Relaxed structures: MgI2 on PdSe2

In the stack, the two sheets are strained by up to about 3% to share a cell.

The stack (I30Mg15Pd14Se28), relaxed in r2SCAN+rVV10:
87
Lattice="12.5933 0 0 2.5708 18.0922 0 0 0 22.4003" pbc="T T F"
Se 6.051 0.866 6.983
Se 10.922 1.614 6.99
Se 1.027 3.465 6.963
Se 5.888 4.199 6.988
Se 8.588 6.049 6.961
Se 13.454 6.787 6.99
Se 3.561 8.622 6.981
Se 8.435 9.38 6.956
Se 11.126 11.216 6.96
Se 3.397 11.96 6.982
Se 6.092 13.796 6.981
Se 10.959 14.54 6.985
Se 13.657 16.377 6.982
Se 5.924 17.121 6.983
Pd 3.778 1.286 7.764
Pd 7.558 2.579 7.758
Pd 11.349 3.875 7.761
Pd 2.531 5.168 7.776
Pd 6.315 6.457 7.765
Pd 10.093 7.758 7.765
Pd 1.289 9.044 7.771
Pd 5.066 10.339 7.762
Pd 8.854 11.63 7.766
Pd 12.63 12.921 7.766
Pd 3.819 14.214 7.78
Pd 7.598 15.507 7.77
Pd 11.382 16.796 7.769
Pd 15.161 18.09 7.776
Se 9.23 0.965 8.53
Se 1.497 1.726 8.531
Se 4.206 3.539 8.532
Se 9.071 4.292 8.505
Se 11.765 6.141 8.533
Se 6.75 8.725 8.493
Se 11.602 9.484 8.532
Se 1.723 11.304 8.534
Se 6.579 12.052 8.543
Se 9.282 13.894 8.539
Se 14.128 14.634 8.549
Se 4.256 16.478 8.549
Se 4.042 6.885 8.556
Se 9.104 17.219 8.551
I 6.639 1.386 12.037
I 2.621 8.62 12.041
I 7.014 15.848 12.035
I 11.213 15.855 12.035
I 2.458 1.365 12.077
I 10.856 1.383 12.059
I 4.638 5.011 12.07
I 8.832 5.006 12.1
I 13.044 4.982 12.052
I 6.824 8.609 12.111
I 11.015 8.596 12.079
I 4.808 12.23 12.056
I 9.013 12.22 12.057
I 13.199 12.235 12.061
I 2.817 15.858 12.073
Mg 0.31 0.174 13.742
Mg 4.494 0.171 13.729
Mg 8.705 0.181 13.719
Mg 2.491 3.781 13.736
Mg 6.7 3.777 13.722
Mg 10.926 3.781 13.722
Mg 4.697 7.42 13.727
Mg 8.905 7.389 13.734
Mg 13.092 7.404 13.721
Mg 2.69 11.024 13.72
Mg 6.894 11.018 13.738
Mg 11.062 11.029 13.724
Mg 4.899 14.64 13.721
Mg 13.273 14.635 13.722
Mg 9.072 14.662 13.716
I 0.377 2.581 15.4
I 4.572 2.582 15.389
I 8.771 2.579 15.388
I 2.565 6.203 15.386
I 6.762 6.196 15.396
I 10.971 6.196 15.396
I 4.756 9.822 15.393
I 8.962 9.818 15.396
I 13.153 9.821 15.384
I 2.754 13.439 15.385
I 6.956 13.439 15.388
I 11.146 13.442 15.386
I 4.952 17.053 15.393
I 9.147 17.059 15.384
I 13.34 17.056 15.387
